Relaxed structures: P4/mmm CoPt(001) on Fm-3m BaO(100)

2 cells of CoPt(001) on 1 of BaO(100), with [1-10] along [011]; the film is strained by +3.2% and +3.2% in the plane and −3.5% along its normal. The learned potential PET-MAD placed the film on the substrate, for up to three pairs of terminations. DFT then relaxed up to 6 Å on each side of the interface, with the rest of the substrate held and the rest of the film rigid, and the same atoms of each slab alone.

The interface (7 Ba, 8 Co, 7 O and 8 Pt atoms), relaxed in r2SCAN+rVV10:
30
Lattice="3.9007 0 0 0 3.9007 0 0 0 44.8" pbc="T T F"
Ba 3.9 3.9 6.787
O 1.946 1.942 6.925
O 3.893 0.004 9.459
Ba 1.953 1.954 9.517
Ba 0 0 12.297
O 1.95 1.95 12.297
O 0 0 15.055
Ba 1.95 1.95 15.055
Ba 0 0 17.813
O 1.95 1.95 17.813
O 0.004 3.898 20.546
Ba 1.957 1.942 20.571
Ba 0.02 3.87 23.225
O 1.996 1.91 23.294
Co 1.981 1.897 25.345
Co 0.092 3.84 25.733
Pt 0.083 1.886 27.316
Pt 2.026 3.844 27.303
Co 2.02 1.884 29.083
Co 0.07 3.833 29.122
Pt 0.073 1.883 30.879
Pt 2.024 3.833 30.879
Co 2.024 1.883 32.669
Co 0.073 3.833 32.669
Pt 0.073 1.883 34.458
Pt 2.024 3.833 34.458
Co 2.024 1.883 36.248
Co 0.073 3.833 36.248
Pt 0.073 1.883 38.038
Pt 2.024 3.833 38.038

The strained slab of P4/mmm CoPt(001) alone (8 Co and 8 Pt atoms), relaxed in r2SCAN+rVV10:
16
Lattice="3.9007 0 0 0 3.9007 0 0 0 25.6" pbc="T T F"
Co 2.046 1.86 6.592
Co 0.096 3.81 6.592
Pt 0.094 1.859 8.332
Pt 2.044 3.809 8.332
Co 2.042 1.86 10.113
Co 0.092 3.81 10.113
Pt 0.095 1.859 11.905
Pt 2.045 3.81 11.905
Co 2.045 1.859 13.695
Co 0.095 3.81 13.695
Pt 0.095 1.859 15.485
Pt 2.045 3.81 15.485
Co 2.045 1.859 17.274
Co 0.095 3.81 17.274
Pt 0.095 1.859 19.064
Pt 2.045 3.81 19.064

The interface (7 Ba, 8 Co, 7 O and 8 Pt atoms), relaxed in r2SCAN+rVV10:
30
Lattice="3.9007 0 0 0 3.9007 0 0 0 46.08" pbc="T T F"
Ba 3.9 3.9 6.952
O 1.946 1.942 7.09
O 3.893 0.004 9.623
Ba 1.953 1.954 9.681
Ba 0 0 12.461
O 1.95 1.95 12.461
O 0 0 15.22
Ba 1.95 1.95 15.22
Ba 0 0 17.978
O 1.95 1.95 17.978
O 0.007 0.005 20.756
Ba 1.955 1.949 20.761
O 1.981 1.956 23.323
Ba 0.008 0.001 23.591
Pt 1.928 0.014 26.658
Pt 3.877 1.964 26.657
Co 1.926 1.965 28.306
Co 3.879 0.014 28.36
Pt 1.928 0.015 30.142
Pt 3.878 1.965 30.142
Co 3.879 0.014 31.922
Co 1.929 1.964 31.922
Pt 1.929 0.014 33.712
Pt 3.879 1.964 33.712
Co 3.879 0.014 35.502
Co 1.929 1.964 35.502
Pt 1.929 0.014 37.291
Pt 3.879 1.964 37.291
Co 3.879 0.014 39.081
Co 1.929 1.964 39.081

The strained slab of P4/mmm CoPt(001) alone (8 Co and 8 Pt atoms), relaxed in r2SCAN+rVV10:
16
Lattice="3.9007 0 0 0 3.9007 0 0 0 25.6" pbc="T T F"
Pt 1.928 0.014 6.63
Pt 3.878 1.965 6.63
Co 3.878 0.014 8.283
Co 1.928 1.965 8.283
Pt 1.928 0.014 10.152
Pt 3.878 1.965 10.152
Co 3.878 0.014 11.905
Co 1.927 1.965 11.905
Pt 1.927 0.014 13.695
Pt 3.878 1.965 13.695
Co 3.878 0.014 15.485
Co 1.927 1.965 15.485
Pt 1.927 0.014 17.274
Pt 3.878 1.965 17.274
Co 3.878 0.014 19.064
Co 1.927 1.965 19.064
